Relaxed structures from a DFT study of Sc on Mo's site at the 1/2⟨111⟩ edge dislocation in Mo (Im-3m)

They can include metastable forms and reference structures, such as a clean host or a free molecule. Learned potentials proposed many of the starting structures, and made any amorphous part.

The defect in the dipole's cell (Mo608Sc), relaxed in PBEsol with the first 431 atoms held:
609
Lattice="39.4671 0 0 0.48 30.9928 -2.5555 0 0 7.6665" pbc="T T T"
Mo 0.737 15.525 -1.279
Mo 19.166 15.548 -1.276
Mo 3.352 15.666 -1.283
Mo 16.553 15.688 -1.271
Mo 5.978 15.79 -1.285
Mo 13.926 15.808 -1.269
Mo 8.623 15.868 -1.281
Mo 11.278 15.875 -1.274
Mo 19.305 20.083 -1.265
Mo 3.249 20.169 -1.292
Mo 16.651 20.191 -1.264
Mo 5.921 20.255 -1.288
Mo 8.605 20.305 -1.281
Mo 11.294 20.31 -1.274
Mo 13.979 20.27 -1.267
Mo 3.116 24.606 -1.279
Mo 16.776 24.633 -1.279
Mo 5.853 24.684 -1.278
Mo 8.585 24.732 -1.278
Mo 11.314 24.739 -1.277
Mo 14.043 24.704 -1.277
Mo 19.711 28.874 -1.284
Mo 2.982 28.958 -1.275
Mo 16.897 29.002 -1.282
Mo 5.782 29.067 -1.276
Mo 8.563 29.141 -1.276
Mo 14.105 29.103 -1.283
Mo 11.332 29.156 -1.281
Mo 7.921 9.15 -0.061
Mo 0.536 0.027 -0.001
Mo 17.433 0.123 -0.001
Mo 3.369 0.162 -0.002
Mo 6.193 0.287 -0.003
Mo 14.602 0.259 -0.001
Mo 8.998 0.365 -0.001
Mo 11.792 0.355 -0.001
Mo 26 4.092 0.002
Mo 28.751 4.053 -0.001
Mo 31.499 4.063 -0.003
Mo 34.255 4.121 -0.004
Mo 23.237 4.174 0.003
Mo 37.024 4.211 -0.005
Mo 0.342 4.321 -0.009
Mo 20.457 4.281 0.006
Mo 3.151 4.448 -0.015
Mo 17.654 4.41 0.012
Mo 6.005 4.602 -0.018
Mo 14.806 4.567 0.015
Mo 11.882 4.737 0
Mo 8.942 4.756 -0.001
Mo 26.061 8.509 -0.007
Mo 28.769 8.474 -0.003
Mo 31.477 8.481 0.001
Mo 34.185 8.527 0.005
Mo 23.36 8.578 -0.009
Mo 36.887 8.604 0.007
Mo 20.668 8.673 -0.008
Mo 39.581 8.703 0.005
Mo 2.783 8.817 0
Mo 17.996 8.785 -0.003
Mo 15.368 8.926 0.015
Mo 5.402 8.957 -0.021
Mo 10.372 9.237 0.008
Mo 28.786 12.909 -0.006
Mo 31.459 12.915 0.003
Mo 26.12 12.958 -0.013
Mo 34.122 12.977 0.009
Mo 23.472 13.054 -0.015
Mo 36.768 13.08 0.011
Mo 20.845 13.179 -0.012
Mo 39.395 13.207 0.009
Mo 2.541 13.349 0.006
Mo 18.233 13.32 -0.008
Mo 5.145 13.5 0.004
Mo 15.631 13.474 -0.004
Mo 7.76 13.626 0.002
Mo 13.021 13.609 -0.001
Mo 10.391 13.67 0
Mo 20.969 17.727 0.007
Mo 39.271 17.75 -0.011
Mo 2.426 17.883 -0.013
Mo 18.353 17.864 0.012
Mo 5.066 17.995 -0.012
Mo 15.719 17.981 0.014
Mo 7.724 18.072 -0.007
Mo 10.396 18.096 0.002
Mo 13.065 18.064 0.01
Mo 2.286 22.367 -0.008
Mo 15.813 22.448 0.007
Mo 18.508 22.36 0.006
Mo 4.986 22.452 -0.007
Mo 7.693 22.509 -0.004
Mo 10.401 22.529 0.001
Mo 13.109 22.507 0.004
Mo 2.124 26.756 0.004
Mo 18.688 26.756 -0.007
Mo 4.898 26.854 0.002
Mo 7.657 26.924 0.001
Mo 10.407 26.95 0
Mo 13.156 26.926 -0.003
Mo 15.914 26.857 -0.004
Mo 21.696 30.924 -0.001
Mo 38.594 30.931 -0.001
Mo 12.836 9.119 0.058
Mo 4.847 6.682 1.25
Mo 7.726 6.818 1.226
Mo 22.242 2.038 1.281
Mo 36.157 2.006 1.274
Mo 38.969 2.127 1.272
Mo 19.421 2.17 1.283
Mo 2.33 2.26 1.269
Mo 16.58 2.319 1.285
Mo 5.179 2.408 1.269
Mo 8.033 2.543 1.271
Mo 13.721 2.477 1.281
Mo 10.875 2.571 1.279
Mo 25.12 6.316 1.276
Mo 27.85 6.268 1.276
Mo 30.578 6.262 1.276
Mo 33.309 6.298 1.277
Mo 22.385 6.396 1.278
Mo 36.044 6.367 1.277
Mo 19.643 6.496 1.283
Mo 38.785 6.46 1.275
Mo 2.066 6.567 1.267
Mo 16.886 6.612 1.296
Mo 14.068 6.742 1.31
Mo 11.056 6.852 1.3
Mo 27.882 10.699 1.27
Mo 30.571 10.69 1.277
Mo 33.258 10.725 1.284
Mo 22.534 10.842 1.262
Mo 25.2 10.752 1.264
Mo 35.934 10.801 1.29
Mo 38.594 10.906 1.29
Mo 1.764 11.03 1.288
Mo 19.887 10.957 1.265
Mo 17.268 11.093 1.27
Mo 4.369 11.178 1.281
Mo 14.681 11.264 1.281
Mo 6.945 11.353 1.271
Mo 12.107 11.42 1.286
Mo 9.524 11.462 1.274
Mo 22.646 15.356 1.27
Mo 38.463 15.43 1.279
Mo 20.036 15.499 1.276
Mo 1.608 15.573 1.275
Mo 17.425 15.642 1.284
Mo 4.225 15.71 1.271
Mo 6.857 15.822 1.271
Mo 14.804 15.772 1.287
Mo 9.509 15.879 1.276
Mo 12.163 15.86 1.284
Mo 1.477 20.097 1.264
Mo 4.138 20.201 1.263
Mo 14.872 20.248 1.29
Mo 17.538 20.157 1.291
Mo 6.814 20.276 1.27
Mo 9.502 20.311 1.276
Mo 12.19 20.302 1.284
Mo 4.029 24.635 1.277
Mo 17.689 24.604 1.276
Mo 6.765 24.704 1.276
Mo 9.495 24.739 1.278
Mo 12.223 24.732 1.278
Mo 14.953 24.684 1.278
Mo 1.106 28.876 1.282
Mo 3.917 28.997 1.28
Mo 17.833 28.961 1.272
Mo 6.712 29.097 1.28
Mo 12.255 29.145 1.275
Mo 15.033 29.074 1.272
Mo 9.486 29.154 1.278
Mo 37.95 4.246 2.55
Mo 1.275 4.361 2.545
Mo 4.096 4.495 2.539
Mo 6.971 4.659 2.537
Mo 26.964 8.493 2.55
Mo 21.564 8.639 2.547
Mo 24.26 8.552 2.547
Mo 6.254 9.014 2.521
Mo 8.748 9.203 2.507
Mo 27.007 12.936 2.544
Mo 24.353 13.019 2.54
Mo 21.718 13.135 2.542
Mo 19.102 13.271 2.546
Mo 0.676 17.796 2.544
Mo 3.303 17.923 2.542
Mo 5.95 18.025 2.544
Mo 3.185 22.398 2.547
Mo 5.887 22.475 2.549
Mo 19.617 26.718 2.547
Mo 1.48 0.072 2.554
Mo 18.378 0.075 2.554
Mo 4.312 0.206 2.554
Mo 15.544 0.216 2.554
Mo 7.13 0.321 2.553
Mo 12.727 0.331 2.556
Mo 9.93 0.373 2.554
Mo 24.16 4.143 2.558
Mo 26.917 4.074 2.557
Mo 29.666 4.051 2.554
Mo 32.417 4.078 2.552
Mo 35.176 4.148 2.552
Mo 21.386 4.243 2.561
Mo 18.592 4.365 2.566
Mo 15.761 4.51 2.57
Mo 12.871 4.684 2.567
Mo 9.923 4.78 2.555
Mo 29.671 8.472 2.554
Mo 32.38 8.492 2.558
Mo 35.087 8.55 2.561
Mo 37.787 8.635 2.562
Mo 1.008 8.739 2.56
Mo 18.882 8.746 2.551
Mo 3.665 8.86 2.552
Mo 16.235 8.876 2.562
Mo 13.665 9.045 2.599
Mo 11.18 9.222 2.593
Mo 29.677 12.905 2.552
Mo 32.348 12.93 2.561
Mo 35.006 13.008 2.566
Mo 37.646 13.12 2.566
Mo 0.801 13.253 2.564
Mo 3.409 13.399 2.561
Mo 16.498 13.422 2.551
Mo 6.015 13.547 2.559
Mo 13.892 13.569 2.553
Mo 8.635 13.652 2.557
Mo 11.269 13.661 2.556
Mo 19.227 17.82 2.566
Mo 16.6 17.945 2.569
Mo 13.952 18.041 2.567
Mo 8.614 18.086 2.55
Mo 11.287 18.092 2.56
Mo 19.405 22.326 2.561
Mo 16.712 22.421 2.562
Mo 8.596 22.52 2.553
Mo 11.304 22.526 2.557
Mo 14.012 22.491 2.56
Mo 3.05 26.791 2.558
Mo 16.837 26.826 2.55
Mo 5.819 26.882 2.557
Mo 8.574 26.938 2.556
Mo 11.323 26.948 2.554
Mo 14.074 26.907 2.552
Mo 39.539 30.976 2.555
Mo 23.177 1.997 3.836
Mo 37.092 2.045 3.829
Mo 20.364 2.124 3.837
Mo 0.443 2.17 3.827
Mo 3.277 2.308 3.824
Mo 17.53 2.267 3.84
Mo 14.674 2.425 3.839
Mo 6.132 2.458 3.825
Mo 8.98 2.568 3.826
Mo 11.822 2.555 3.837
Mo 26.031 6.296 3.831
Mo 28.759 6.262 3.831
Mo 31.488 6.269 3.831
Mo 34.22 6.318 3.832
Mo 23.297 6.366 3.832
Mo 36.957 6.397 3.832
Mo 0.233 6.494 3.828
Mo 20.558 6.461 3.835
Mo 2.987 6.605 3.816
Mo 17.809 6.572 3.845
Mo 5.788 6.724 3.801
Mo 8.73 6.847 3.791
Mo 26.093 10.73 3.821
Mo 28.778 10.691 3.827
Mo 31.467 10.697 3.834
Mo 34.152 10.747 3.842
Mo 23.421 10.809 3.817
Mo 36.823 10.834 3.845
Mo 20.767 10.916 3.819
Mo 39.476 10.945 3.845
Mo 18.138 11.045 3.824
Mo 2.636 11.076 3.842
Mo 5.231 11.236 3.833
Mo 15.54 11.203 3.832
Mo 7.805 11.399 3.826
Mo 12.967 11.376 3.841
Mo 10.387 11.468 3.835
Mo 23.518 15.311 3.824
Mo 36.719 15.337 3.837
Mo 20.905 15.451 3.829
Mo 39.334 15.478 3.833
Mo 2.48 15.62 3.828
Mo 18.296 15.595 3.837
Mo 15.679 15.732 3.841
Mo 5.101 15.752 3.825
Mo 7.739 15.848 3.828
Mo 13.045 15.837 3.841
Mo 10.394 15.881 3.835
Mo 2.362 20.134 3.819
Mo 18.423 20.121 3.846
Mo 5.028 20.23 3.821
Mo 15.762 20.221 3.846
Mo 7.709 20.293 3.827
Mo 10.398 20.313 3.834
Mo 13.085 20.288 3.841
Mo 2.202 24.575 3.833
Mo 18.602 24.572 3.83
Mo 4.942 24.661 3.832
Mo 7.675 24.72 3.832
Mo 10.405 24.741 3.833
Mo 13.133 24.72 3.833
Mo 15.864 24.66 3.832
Mo 2.045 28.918 3.836
Mo 18.771 28.919 3.827
Mo 4.851 29.034 3.835
Mo 15.964 29.04 3.828
Mo 7.638 29.122 3.835
Mo 13.179 29.128 3.829
Mo 10.409 29.159 3.832
Mo 15.018 6.695 3.86
Mo 12.106 6.833 3.881
Mo 19.324 0.027 5.11
Mo 2.425 0.117 5.11
Mo 5.254 0.248 5.109
Mo 16.488 0.17 5.109
Mo 8.065 0.348 5.109
Mo 13.663 0.298 5.111
Mo 10.86 0.369 5.109
Mo 25.081 4.116 5.113
Mo 27.834 4.061 5.111
Mo 30.582 4.054 5.108
Mo 33.335 4.097 5.107
Mo 22.313 4.207 5.115
Mo 36.099 4.179 5.106
Mo 19.526 4.322 5.119
Mo 38.878 4.283 5.103
Mo 2.211 4.403 5.099
Mo 5.047 4.546 5.093
Mo 16.71 4.458 5.126
Mo 13.843 4.626 5.127
Mo 7.948 4.712 5.099
Mo 10.895 4.772 5.108
Mo 25.16 8.528 5.103
Mo 27.866 8.482 5.106
Mo 30.574 8.474 5.11
Mo 33.283 8.508 5.114
Mo 22.462 8.607 5.102
Mo 35.988 8.576 5.117
Mo 19.774 8.708 5.104
Mo 38.685 8.668 5.117
Mo 1.898 8.776 5.114
Mo 17.114 8.829 5.112
Mo 4.54 8.907 5.101
Mo 14.512 8.981 5.139
Mo 7.095 9.082 5.061
Mo 9.574 9.234 5.087
Mo 27.895 12.919 5.101
Mo 30.568 12.907 5.111
Mo 25.235 12.986 5.096
Mo 33.236 12.951 5.118
Mo 35.888 13.042 5.121
Mo 22.594 13.093 5.096
Mo 19.972 13.224 5.099
Mo 38.521 13.163 5.121
Mo 1.672 13.3 5.119
Mo 4.277 13.45 5.115
Mo 17.365 13.37 5.104
Mo 14.762 13.523 5.107
Mo 6.886 13.59 5.114
Mo 12.146 13.64 5.111
Mo 9.513 13.667 5.112
Mo 1.55 17.84 5.099
Mo 20.099 17.774 5.12
Mo 17.478 17.906 5.124
Mo 4.184 17.96 5.098
Mo 14.837 18.013 5.123
Mo 6.836 18.051 5.101
Mo 9.504 18.094 5.109
Mo 12.177 18.081 5.118
Mo 1.388 22.334 5.103
Mo 4.085 22.426 5.103
Mo 17.611 22.392 5.118
Mo 6.79 22.494 5.105
Mo 9.499 22.527 5.11
Mo 12.207 22.519 5.113
Mo 14.913 22.471 5.117
Mo 3.974 26.824 5.113
Mo 17.761 26.792 5.105
Mo 6.739 26.905 5.112
Mo 9.491 26.947 5.111
Mo 12.239 26.94 5.108
Mo 14.993 26.884 5.107
Mo 20.75 30.972 5.11
Mo 12.011 9.179 5.168
Mo 6.746 6.771 6.35
Mo 21.304 2.08 6.392
Mo 38.03 2.085 6.383
Mo 1.385 2.214 6.382
Mo 18.477 2.218 6.394
Mo 4.227 2.357 6.38
Mo 15.628 2.372 6.396
Mo 7.084 2.505 6.384
Mo 12.77 2.521 6.391
Mo 9.927 2.575 6.386
Mo 24.209 6.34 6.387
Mo 26.94 6.28 6.386
Mo 29.668 6.26 6.387
Mo 32.398 6.281 6.387
Mo 35.132 6.341 6.387
Mo 21.472 6.427 6.389
Mo 37.871 6.428 6.387
Mo 1.149 6.53 6.381
Mo 18.727 6.533 6.397
Mo 3.913 6.644 6.367
Mo 15.956 6.653 6.412
Mo 13.098 6.794 6.433
Mo 9.837 6.851 6.375
Mo 26.987 10.712 6.378
Mo 29.674 10.688 6.385
Mo 32.363 10.709 6.392
Mo 24.31 10.779 6.374
Mo 35.044 10.772 6.399
Mo 21.649 10.878 6.373
Mo 37.71 10.868 6.401
Mo 0.888 10.987 6.401
Mo 19.011 11 6.377
Mo 3.505 11.125 6.396
Mo 16.403 11.146 6.383
Mo 6.089 11.297 6.385
Mo 13.826 11.325 6.396
Mo 8.665 11.438 6.381
Mo 11.248 11.452 6.396
Mo 21.775 15.403 6.383
Mo 37.592 15.383 6.391
Mo 29.689 19.512 -1.283
Mo 27.107 19.624 -1.291
Mo 32.284 19.581 -1.266
Mo 24.534 19.8 -1.277
Mo 34.846 19.766 -1.281
Mo 37.441 19.925 -1.288
Mo 21.935 19.953 -1.269
Mo 0.597 20.058 -1.292
Mo 27.923 24.186 -1.318
Mo 25.033 24.307 -1.3
Mo 22.259 24.426 -1.292
Mo 37.093 24.397 -1.266
Mo 19.513 24.537 -1.282
Mo 39.841 24.509 -1.275
Mo 28.247 28.442 -1.291
Mo 31.1 28.435 -1.268
Mo 33.941 28.544 -1.269
Mo 25.386 28.588 -1.29
Mo 22.538 28.737 -1.288
Mo 36.803 28.7 -1.269
Mo 39.632 28.833 -1.273
Mo 31.379 24.13 -1.172
Mo 34.299 24.28 -1.249
Mo 28.901 21.763 -0.055
Mo 28.801 17.329 -0.001
Mo 31.44 17.337 -0.004
Mo 26.176 17.429 -0.001
Mo 34.064 17.447 -0.003
Mo 23.574 17.579 0.004
Mo 36.666 17.602 -0.007
Mo 26.417 21.965 -0.033
Mo 33.826 21.985 0.023
Mo 23.838 22.125 -0.005
Mo 36.414 22.141 -0.001
Mo 21.19 22.251 0.003
Mo 39.067 22.263 -0.007
Mo 30.143 26.21 -0.001
Mo 27.16 26.34 -0.016
Mo 33.124 26.35 0.014
Mo 24.296 26.5 -0.019
Mo 35.985 26.512 0.014
Mo 21.476 26.635 -0.013
Mo 38.802 26.642 0.009
Mo 30.144 30.621 -0.002
Mo 27.342 30.681 -0.001
Mo 32.946 30.687 -0.002
Mo 24.526 30.789 -0.002
Mo 35.763 30.798 0
Mo 31.337 21.777 0.054
Mo 28.912 24.126 1.17
Mo 25.977 24.268 1.244
Mo 30.586 1.849 1.275
Mo 25.039 1.931 1.279
Mo 27.821 1.857 1.279
Mo 33.361 1.903 1.275
Mo 27.907 15.138 1.269
Mo 30.564 15.115 1.278
Mo 25.266 15.227 1.267
Mo 33.217 15.176 1.284
Mo 35.848 15.29 1.284
Mo 30.552 19.515 1.278
Mo 27.958 19.568 1.262
Mo 33.133 19.641 1.286
Mo 25.395 19.745 1.275
Mo 35.709 19.821 1.272
Mo 22.804 19.906 1.284
Mo 20.186 20.042 1.289
Mo 38.311 19.972 1.265
Mo 32.365 24.192 1.316
Mo 35.24 24.319 1.295
Mo 23.177 24.386 1.261
Mo 38.01 24.436 1.287
Mo 1.29 24.542 1.278
Mo 20.429 24.502 1.271
Mo 29.184 28.432 1.265
Mo 32.039 28.447 1.289
Mo 26.344 28.535 1.266
Mo 34.899 28.598 1.287
Mo 23.482 28.69 1.266
Mo 37.747 28.744 1.285
Mo 20.651 28.83 1.27
Mo 37.534 17.652 2.547
Mo 29.724 21.67 2.516
Mo 27.263 21.908 2.51
Mo 24.713 22.075 2.54
Mo 0.493 22.299 2.548
Mo 28.162 26.267 2.539
Mo 31.156 26.3 2.521
Mo 25.238 26.454 2.53
Mo 22.414 26.592 2.541
Mo 29.68 17.319 2.553
Mo 27.047 17.387 2.554
Mo 32.316 17.365 2.552
Mo 24.44 17.527 2.557
Mo 34.931 17.498 2.55
Mo 21.839 17.679 2.562
Mo 32.164 21.844 2.607
Mo 34.678 22.04 2.567
Mo 22.078 22.213 2.558
Mo 37.293 22.186 2.553
Mo 34.079 26.403 2.574
Mo 36.927 26.556 2.569
Mo 39.734 26.682 2.562
Mo 28.281 30.647 2.552
Mo 31.075 30.632 2.555
Mo 25.466 30.748 2.555
Mo 33.878 30.713 2.555
Mo 36.708 30.843 2.555
Mo 22.638 30.88 2.555
Mo 28.744 1.847 3.834
Mo 25.971 1.897 3.834
Mo 31.51 1.86 3.83
Mo 34.293 1.937 3.83
Mo 28.792 15.121 3.827
Mo 31.45 15.128 3.835
Mo 26.144 15.191 3.822
Mo 34.096 15.209 3.84
Mo 28.817 19.526 3.821
Mo 31.424 19.533 3.841
Mo 26.25 19.682 3.824
Mo 33.991 19.7 3.838
Mo 23.672 19.856 3.838
Mo 36.572 19.876 3.824
Mo 21.062 19.998 3.843
Mo 39.186 20.016 3.819
Sc 30.148 24.081 3.831
Mo 26.909 24.223 3.785
Mo 24.109 24.349 3.81
Mo 21.342 24.465 3.825
Mo 38.928 24.473 3.838
Mo 30.142 28.43 3.832
Mo 27.288 28.491 3.817
Mo 32.997 28.499 3.847
Mo 24.436 28.638 3.822
Mo 35.849 28.648 3.842
Mo 21.592 28.784 3.824
Mo 38.691 28.79 3.839
Mo 33.366 24.232 3.875
Mo 36.161 24.359 3.852
Mo 30.561 17.321 5.109
Mo 27.925 17.355 5.109
Mo 33.193 17.401 5.108
Mo 25.308 17.477 5.112
Mo 35.8 17.55 5.105
Mo 22.707 17.629 5.116
Mo 38.402 17.702 5.101
Mo 28.075 21.832 5.053
Mo 32.974 21.929 5.148
Mo 25.567 22.023 5.091
Mo 35.535 22.091 5.119
Mo 22.961 22.171 5.109
Mo 38.177 22.227 5.104
Mo 20.299 22.289 5.116
Mo 29.131 26.298 5.143
Mo 32.123 26.274 5.125
Mo 26.204 26.39 5.09
Mo 23.352 26.547 5.093
Mo 35.043 26.466 5.133
Mo 37.865 26.6 5.121
Mo 1.198 26.72 5.116
Mo 20.545 26.677 5.101
Mo 29.213 30.63 5.108
Mo 26.41 30.705 5.109
Mo 32.007 30.651 5.111
Mo 23.581 30.835 5.11
Mo 34.823 30.756 5.11
Mo 37.65 30.887 5.11
Mo 30.511 21.674 5.152
Mo 29.665 1.842 6.388
Mo 26.895 1.875 6.391
Mo 32.435 1.88 6.385
Mo 24.111 1.962 6.39
Mo 35.221 1.968 6.386
Mo 29.678 15.113 6.384
Mo 32.334 15.149 6.394
Mo 27.024 15.161 6.378
Mo 34.973 15.247 6.396
Mo 24.391 15.267 6.379
